Relaxed structures: P-3m1 TiSe2(0001) on Pnma IrGe(011)

11 cells of TiSe2(0001) on 3 of IrGe(011), with [14-50] along [11-1]; the film is strained by +3.8% and −3.6% in the plane and +0.5% along its normal. The learned potential PET-MAD placed the film on the substrate, for up to three pairs of terminations. DFT then relaxed up to 6 Å on each side of the interface, with the rest of the substrate held and the rest of the film rigid, and the same atoms of each slab alone.

The interface (48 Ge, 48 Ir, 44 Se and 22 Ti atoms), relaxed in r2SCAN+rVV10:
162
Lattice="5.5598 7.1922 0 -11.1195 7.1922 0 0 0 35.84" pbc="T T F"
Ge -4.572 3.742 6.849
Ge 0.987 3.742 6.849
Ge -9.333 7.339 6.845
Ge -3.773 7.339 6.845
Ge 1.787 7.339 6.845
Ge -4.572 10.934 6.849
Ir -2.753 2.227 7.58
Ir -5.589 5.827 7.579
Ir -0.029 5.827 7.579
Ir -8.312 9.419 7.58
Ir -2.753 9.419 7.58
Ir -5.589 13.019 7.579
Ir 0.039 1.685 7.744
Ir -2.821 5.284 7.739
Ir 2.738 5.284 7.739
Ir -5.521 8.877 7.744
Ir 0.039 8.877 7.744
Ir -2.821 12.476 7.739
Ge -1.076 3.762 8.624
Ge -7.27 7.356 8.627
Ge -1.711 7.356 8.627
Ge 3.849 7.356 8.627
Ge -6.636 10.954 8.624
Ge -1.076 10.954 8.624
Ge -4.452 5.513 9.704
Ge 1.108 5.513 9.704
Ge -9.448 9.105 9.707
Ge -3.888 9.105 9.707
Ge 1.672 9.105 9.707
Ge -4.452 12.705 9.704
Ir -0.002 0.345 10.601
Ir -2.782 3.94 10.601
Ir 2.778 3.94 10.601
Ir -5.562 7.537 10.601
Ir -0.002 7.537 10.601
Ir -2.782 11.132 10.601
Ir -0.007 3.509 10.857
Ir -8.335 7.103 10.861
Ir -2.775 7.103 10.861
Ir 2.785 7.103 10.861
Ir -5.567 10.701 10.857
Ir -0.007 10.701 10.857
Ge -1.717 1.948 11.744
Ge -6.622 5.545 11.744
Ge -1.062 5.545 11.744
Ge -7.277 9.141 11.744
Ge -1.717 9.141 11.744
Ge -6.622 12.737 11.744
Ge -3.861 3.711 12.798
Ge 1.69 3.654 12.781
Ge -10.005 7.25 12.787
Ge -4.477 7.261 12.809
Ge 1.069 7.299 12.789
Ge -3.858 10.867 12.803
Ir -0.014 2.092 13.648
Ir 2.78 5.703 13.646
Ir -8.309 5.682 13.717
Ir -5.554 9.286 13.725
Ir 0.003 9.332 13.739
Ir -2.804 5.717 13.789
Ir 0.012 5.282 13.921
Ir -8.331 8.861 13.938
Ir -2.779 8.905 13.946
Ir 2.752 8.901 13.946
Ir -5.543 12.5 13.929
Ir -5.58 5.231 13.988
Ge -1.663 3.706 14.841
Ge -1.094 7.309 14.787
Ge 4.388 7.313 14.834
Ge -7.214 10.907 14.786
Ge -6.578 7.299 14.923
Ge -1.684 10.878 15.028
Ge 1.081 1.948 15.849
Ge 1.764 5.592 15.885
Ge -3.809 12.695 15.916
Ge -3.998 5.434 16.011
Ge -4.455 9.104 15.956
Ge 1.028 9.139 15.992
Ir -0.003 4.037 16.733
Ir -2.753 7.497 16.663
Ir -8.287 7.633 16.718
Ir -5.589 11.192 16.708
Ir 0.044 7.025 16.893
Ir 2.825 7.634 16.937
Ir -8.387 10.701 16.874
Ir -5.49 14.252 16.859
Ir -2.808 3.41 16.951
Ir -5.6 3.932 17.219
Ir -5.516 7.107 17.186
Ir -2.86 10.663 17.207
Ge -0.874 1.965 17.666
Ge -1.765 5.488 17.655
Ge 3.864 5.542 17.678
Ge -1.137 8.981 17.743
Ge -6.632 9.22 17.715
Ge -7.381 5.62 17.788
Se -5.537 3.91 19.926
Se -4.67 7.157 19.869
Se -3.591 10.442 19.867
Se 0.366 1.914 20.006
Se 1.372 5.191 19.999
Se 2.416 8.426 19.96
Se -6.226 12.989 20.046
Se -2.107 4.606 20.061
Se -8.179 6.471 20.055
Se -1.081 7.905 20.072
Se -7.174 9.708 20.103
Ti -1.639 2.523 21.547
Ti -4.099 5.26 21.519
Ti -3.146 8.493 21.479
Ti -5.563 11.051 21.543
Ti -2.031 11.665 21.524
Ti 1.844 3.268 21.577
Ti -0.538 5.873 21.604
Ti 2.871 6.47 21.576
Ti -10.252 7.163 21.572
Ti -6.552 7.722 21.568
Ti 0.511 9.194 21.557
Se -2.551 6.555 23.017
Se -8.623 8.421 22.982
Se -5.051 9.092 23.042
Se -1.54 9.755 23.022
Se -7.608 11.677 23.016
Se -4.042 12.352 23.006
Se -3.54 3.28 23.053
Se -0.068 3.88 23.064
Se -6.07 5.796 23.055
Se 0.98 7.189 23.091
Se 4.488 7.787 23.054
Se 0.529 1.909 26.039
Se -5.536 3.871 26.039
Se -1.998 4.525 26.039
Se 1.54 5.178 26.039
Se -8.063 6.486 26.039
Se -4.525 7.14 26.039
Se -0.987 7.794 26.039
Se 2.551 8.448 26.039
Se -7.053 9.755 26.039
Se -3.514 10.409 26.039
Se -6.042 13.024 26.039
Ti -1.461 2.571 27.557
Ti 2.077 3.224 27.557
Ti -3.988 5.186 27.557
Ti -0.45 5.84 27.557
Ti 3.088 6.494 27.557
Ti -10.053 7.147 27.557
Ti -6.515 7.801 27.557
Ti -2.977 8.455 27.557
Ti 0.561 9.109 27.557
Ti -5.504 11.07 27.557
Ti -1.966 11.724 27.557
Se -3.456 3.212 29.074
Se 0.082 3.866 29.074
Se -5.983 5.827 29.074
Se -2.445 6.481 29.074
Se 1.093 7.135 29.074
Se 4.631 7.789 29.074
Se -8.51 8.443 29.074
Se -4.972 9.097 29.074
Se -1.434 9.751 29.074
Se -7.499 11.712 29.074
Se -3.961 12.366 29.074

The strained slab of P-3m1 TiSe2(0001) alone (44 Se and 22 Ti atoms), relaxed in r2SCAN+rVV10:
66
Lattice="5.5598 7.1922 0 -11.1195 7.1922 0 0 0 22.4" pbc="T T F"
Se 0.391 1.919 6.573
Se -5.674 3.881 6.573
Se -2.137 4.535 6.573
Se 1.401 5.189 6.572
Se -8.202 6.496 6.574
Se -4.665 7.15 6.573
Se -1.125 7.803 6.572
Se 2.412 8.457 6.573
Se -7.191 9.764 6.573
Se -3.654 10.419 6.573
Se -6.18 13.034 6.573
Ti -1.6 2.559 8.092
Ti 1.937 3.212 8.092
Ti -4.123 5.174 8.094
Ti -0.587 5.829 8.094
Ti 2.949 6.483 8.093
Ti -10.191 7.134 8.095
Ti -6.653 7.789 8.098
Ti -3.116 8.444 8.09
Ti 0.419 9.1 8.093
Ti -5.647 11.059 8.094
Ti -2.106 11.713 8.092
Se -3.599 3.217 9.61
Se -0.061 3.871 9.609
Se 3.477 4.525 9.609
Se -6.126 5.832 9.611
Se -2.588 6.487 9.609
Se 0.95 7.141 9.609
Se 4.487 7.794 9.61
Se -8.654 8.449 9.611
Se -5.115 9.102 9.61
Se -1.578 9.756 9.609
Se -4.104 12.371 9.61
Se 0.485 1.903 12.674
Se -5.58 3.865 12.674
Se -2.042 4.519 12.674
Se 1.496 5.172 12.674
Se -8.107 6.48 12.674
Se -4.569 7.134 12.674
Se -1.031 7.788 12.674
Se 2.507 8.442 12.674
Se -7.096 9.749 12.674
Se -3.558 10.403 12.674
Se -6.085 13.018 12.674
Ti -1.504 2.564 14.193
Ti 2.034 3.218 14.193
Ti -4.031 5.18 14.193
Ti -0.493 5.834 14.193
Ti 3.045 6.488 14.193
Ti -10.096 7.141 14.193
Ti -6.558 7.795 14.193
Ti -3.02 8.449 14.193
Ti 0.518 9.103 14.193
Ti -5.547 11.064 14.193
Ti -2.01 11.718 14.193
Se -3.499 3.206 15.71
Se 0.039 3.86 15.71
Se -6.026 5.821 15.71
Se -2.488 6.475 15.71
Se 1.05 7.129 15.71
Se 4.588 7.783 15.71
Se -8.553 8.437 15.71
Se -5.015 9.091 15.71
Se -1.477 9.745 15.71
Se -7.542 11.706 15.71
Se -4.004 12.36 15.71
